Relaxed crystal structures

Ni6IrO8 (Fm-3m), relaxed in r2SCAN:
{"group": "Fm-3m", "cell": {"a": 8.375}, "sites": [["Ir", "4a", 0, 0, 0], ["Ni", "24d", 0, 0.25, 0.25], ["O", "8c", 0.25, 0.25, 0.25], ["O", "24e", 0.2393, 0, 0]]}

Ni2RhO4 (Imma), relaxed in r2SCAN:
{"group": "Imma", "cell": {"a": 5.824, "b": 5.906, "c": 8.345}, "sites": [["Ni", "4e", 0, 0.25, 0.8683], ["Rh", "4b", 0, 0, 0.5], ["Ni", "4c", 0.25, 0.25, 0.25], ["O", "8h", 0, 0.4832, 0.2579], ["O", "8i", 0.2624, 0.25, 0.0063]]}

Ni3Rh3O8 (P4332), relaxed in r2SCAN:
{"group": "P4_332", "cell": {"a": 8.406}, "sites": [["Ni", "8c", 0.0009, 0.0009, 0.0009], ["Ni", "4b", 0.625, 0.625, 0.625], ["Rh", "12d", 0.125, 0.3727, 0.8773], ["O", "8c", 0.384, 0.384, 0.384], ["O", "24e", 0.1186, 0.1159, 0.3837]]}

Ni2RhO6 (P42/mnm), relaxed in r2SCAN:
{"group": "P4_2/mnm", "cell": {"a": 4.356, "c": 8.845}, "sites": [["Rh", "2a", 0, 0, 0], ["Ni", "4e", 0, 0, 0.3335], ["O", "4f", 0.3107, 0.3107, 0], ["O", "8j", 0.3022, 0.3022, 0.3294]]}

Ni6RhO8 (Fm-3m), relaxed in r2SCAN:
{"group": "Fm-3m", "cell": {"a": 8.338}, "sites": [["Rh", "4a", 0, 0, 0], ["Ni", "24d", 0, 0.25, 0.25], ["O", "8c", 0.25, 0.25, 0.25], ["O", "24e", 0.239, 0, 0]]}

Ni6PtO8 (Fm-3m), relaxed in r2SCAN:
{"group": "Fm-3m", "cell": {"a": 8.385}, "sites": [["Pt", "4a", 0, 0, 0], ["Ni", "24d", 0, 0.25, 0.25], ["O", "8c", 0.25, 0.25, 0.25], ["O", "24e", 0.2395, 0, 0]]}

NiRhO3 (R3c), relaxed in r2SCAN:
{"group": "R3c", "cell": {"a": 5.008, "c": 13.54}, "sites": [["Ni", "6a", 0, 0, 0.292], ["Rh", "6a", 0, 0, -0.0114], ["O", "18b", 0.0233, 0.3679, 0.057]]}

NiIrO3 (R3c), relaxed in r2SCAN:
{"group": "R3c", "cell": {"a": 5.089, "c": 13.613}, "sites": [["Ni", "6a", 0, 0, 0.292], ["Ir", "6a", 0, 0, -0.0093], ["O", "18b", 0.0271, 0.3567, 0.0631]]}

Ni5PtO8 (P4332), relaxed in r2SCAN:
{"group": "P4_332", "cell": {"a": 8.275}, "sites": [["Ni", "8c", -0.0005, -0.0005, -0.0005], ["Pt", "4b", 0.625, 0.625, 0.625], ["Ni", "12d", 0.125, 0.3818, 0.8682], ["O", "8c", 0.3786, 0.3786, 0.3786], ["O", "24e", 0.1141, 0.1184, 0.3818]]}

Ni5Pt3O12 (R3c), relaxed in r2SCAN:
{"group": "R3c", "cell": {"a": 10.107, "c": 13.616}, "sites": [["Ni", "6a", 0, 0, 0.292], ["Ni", "18b", 0.5004, 0.0061, 0.281], ["Ni", "6a", 0, 0, -0.0112], ["Pt", "18b", 0.5013, 0.0004, -0.0196], ["O", "18b", 0.9859, 0.815, 0.0502], ["O", "18b", 0.4834, 0.8175, 0.0507], ["O", "18b", 0.9888, 0.3189, 0.0501], ["O", "18b", 0.4894, 0.3164, 0.0507]]}

Ni5Pt3O12 (R3c), relaxed in r2SCAN+U:
{"group": "R3c", "cell": {"a": 10.163, "c": 13.654}, "sites": [["Ni", "6a", 0, 0, 0.292], ["Ni", "18b", 0.5, 0.006, 0.2817], ["Ni", "6a", 0, 0, -0.0099], ["Pt", "18b", 0.5015, 0.0005, -0.0185], ["O", "18b", 0.9836, 0.8149, 0.0528], ["O", "18b", 0.4829, 0.8201, 0.0518], ["O", "18b", 0.9875, 0.3201, 0.0518], ["O", "18b", 0.4875, 0.3173, 0.0518]]}

Ni5Pt3O12 (R-3), relaxed in r2SCAN:
{"group": "R-3", "cell": {"a": 10.142, "c": 13.619}, "sites": [["Ni", "6c", 0, 0, 0.3542], ["Ni", "18f", 0.4993, 0.0029, 0.3583], ["Ni", "6c", 0, 0, 0.1586], ["Pt", "18f", 0.5009, 0.0052, 0.1563], ["O", "18f", 0.8539, 1.0026, 0.2474], ["O", "18f", 0.3453, 0.999, 0.2504], ["O", "18f", 0.8363, 0.4883, 0.2467], ["O", "18f", 0.3477, 0.4967, 0.2495]]}

Ni5Pt3O12 (P1), relaxed in r2SCAN:
{"group": "P1", "cell": {"a": 7.277, "b": 5.128, "c": 5.219, "alpha": 90.61, "beta": 89.43, "gamma": 90.58}, "sites": [["Pt", "1a", 0.106, 0.75, 0.031], ["Pt", "1a", 0.4044, 0.7551, 0.524], ["Pt", "1a", 0.8981, 0.2475, 0.9484], ["Ni", "1a", 0.8818, 0.7414, 0.4749], ["Ni", "1a", 0.6087, 0.7554, 0.9581], ["Ni", "1a", 0.6106, 0.2531, 0.4584], ["Ni", "1a", 0.1195, 0.2521, 0.5089], ["Ni", "1a", 0.4005, 0.2532, 0.0215], ["O", "1a", 0.8514, 0.605, 0.1085], ["O", "1a", 0.6519, 0.8972, 0.6194], ["O", "1a", 0.1619, 0.6088, 0.3843], ["O", "1a", 0.3466, 0.8978, 0.8867], ["O", "1a", 0.1548, 0.394, 0.8708], ["O", "1a", 0.3616, 0.1154, 0.3828], ["O", "1a", 0.8445, 0.3833, 0.592], ["O", "1a", 0.6587, 0.1052, 0.1002], ["O", "1a", 0.006, 0.0529, 0.2386], ["O", "1a", 0.5048, 0.4538, 0.7323], ["O", "1a", 0, 0.9448, 0.741], ["O", "1a", 0.5112, 0.564, 0.2296]]}
